Relaxed structures from a DFT study of the etch step CCl4(g) → CCl (on 1 Ir) + Cl (on 1 Ir) + 2 Cl (each on 3 Ir) (CCl4 breaking its C-Cl bond) on bare Ir(111)

They can include metastable forms and reference structures, such as a clean host or a free molecule. Learned potentials proposed many of the starting structures, and made any amorphous part.

A slab (Ir64), relaxed in r2SCAN+rVV10 with the first 32 atoms held:
64
Lattice="10.8437 0 0 -5.4218 9.3909 0 0 0 25" pbc="T T F"
Ir 0 1.565 6
Ir 2.711 1.565 6
Ir 5.422 1.565 6
Ir 8.133 1.565 6
Ir -1.355 3.913 6
Ir 1.355 3.913 6
Ir 4.066 3.913 6
Ir 6.777 3.913 6
Ir -2.711 6.261 6
Ir 0 6.261 6
Ir 2.711 6.261 6
Ir 5.422 6.261 6
Ir -4.066 8.608 6
Ir -1.355 8.608 6
Ir 1.355 8.608 6
Ir 4.066 8.608 6
Ir 1.355 0.783 8.213
Ir 4.066 0.783 8.213
Ir 6.777 0.783 8.213
Ir 9.488 0.783 8.213
Ir 0 3.13 8.213
Ir 2.711 3.13 8.213
Ir 5.422 3.13 8.213
Ir 8.133 3.13 8.213
Ir -1.356 5.478 8.213
Ir 1.355 5.478 8.213
Ir 4.066 5.478 8.213
Ir 6.777 5.478 8.213
Ir -2.711 7.826 8.213
Ir 0 7.826 8.213
Ir 2.711 7.826 8.213
Ir 5.422 7.826 8.213
Ir 2.709 0.001 10.393
Ir 5.419 0.001 10.393
Ir 8.13 0.001 10.393
Ir 10.841 0.002 10.393
Ir 1.353 2.349 10.393
Ir 4.064 2.349 10.393
Ir 6.774 2.349 10.393
Ir 9.485 2.349 10.393
Ir -0.003 4.696 10.393
Ir 2.709 4.697 10.393
Ir 5.42 4.697 10.393
Ir 8.13 4.697 10.393
Ir -1.358 7.044 10.393
Ir 1.353 7.044 10.393
Ir 4.064 7.045 10.393
Ir 6.775 7.045 10.393
Ir 0.001 1.565 12.569
Ir 2.712 1.565 12.569
Ir 5.422 1.564 12.569
Ir 8.133 1.564 12.569
Ir -1.355 3.912 12.569
Ir 1.357 3.912 12.569
Ir 4.067 3.912 12.569
Ir 6.778 3.912 12.569
Ir -2.71 6.26 12.569
Ir 0.001 6.26 12.569
Ir 2.712 6.26 12.569
Ir 5.423 6.261 12.569
Ir -4.065 8.608 12.569
Ir -1.354 8.607 12.569
Ir 1.356 8.608 12.569
Ir 4.067 8.608 12.569

A slab (CCl4Ir64), relaxed in r2SCAN+rVV10 with the first 32 atoms held:
69
Lattice="10.8437 0 0 -5.4218 9.3909 0 0 0 25" pbc="T T F"
Ir 0 1.565 6
Ir 2.711 1.565 6
Ir 5.422 1.565 6
Ir 8.133 1.565 6
Ir -1.355 3.913 6
Ir 1.355 3.913 6
Ir 4.066 3.913 6
Ir 6.777 3.913 6
Ir -2.711 6.261 6
Ir 0 6.261 6
Ir 2.711 6.261 6
Ir 5.422 6.261 6
Ir -4.066 8.608 6
Ir -1.355 8.608 6
Ir 1.355 8.608 6
Ir 4.066 8.608 6
Ir 1.355 0.783 8.213
Ir 4.066 0.783 8.213
Ir 6.777 0.783 8.213
Ir 9.488 0.783 8.213
Ir 0 3.13 8.213
Ir 2.711 3.13 8.213
Ir 5.422 3.13 8.213
Ir 8.133 3.13 8.213
Ir -1.356 5.478 8.213
Ir 1.355 5.478 8.213
Ir 4.066 5.478 8.213
Ir 6.777 5.478 8.213
Ir -2.711 7.826 8.213
Ir 0 7.826 8.213
Ir 2.711 7.826 8.213
Ir 5.422 7.826 8.213
Ir 2.708 0.001 10.378
Ir 5.419 -0.001 10.384
Ir 8.129 -0.001 10.384
Ir 10.84 0.002 10.38
Ir 4.062 2.35 10.383
Ir 6.774 2.349 10.386
Ir -1.357 2.35 10.384
Ir 1.353 2.356 10.401
Ir -2.712 4.698 10.383
Ir 0.002 4.699 10.422
Ir 2.705 4.698 10.421
Ir 5.418 4.698 10.384
Ir -1.352 7.041 10.401
Ir 1.353 7.039 10.423
Ir 4.056 7.041 10.403
Ir 6.774 7.045 10.378
Ir -0.01 1.548 12.561
Ir 2.722 1.549 12.56
Ir 5.422 1.566 12.566
Ir 8.132 1.566 12.567
Ir -1.391 3.893 12.554
Ir 1.357 3.882 12.624
Ir 4.102 3.893 12.555
Ir 6.778 3.912 12.566
Ir -2.731 6.26 12.561
Ir -0.027 6.278 12.626
Ir 2.74 6.278 12.629
Ir 5.443 6.26 12.56
Ir -4.066 8.608 12.563
Ir -1.365 8.626 12.561
Ir 1.355 8.65 12.554
Ir 4.076 8.627 12.562
Cl 1.355 3.767 15.075
Cl -0.127 6.322 15.074
Cl 2.827 6.328 15.077
C 1.351 5.471 15.719
Cl 1.349 5.471 17.452
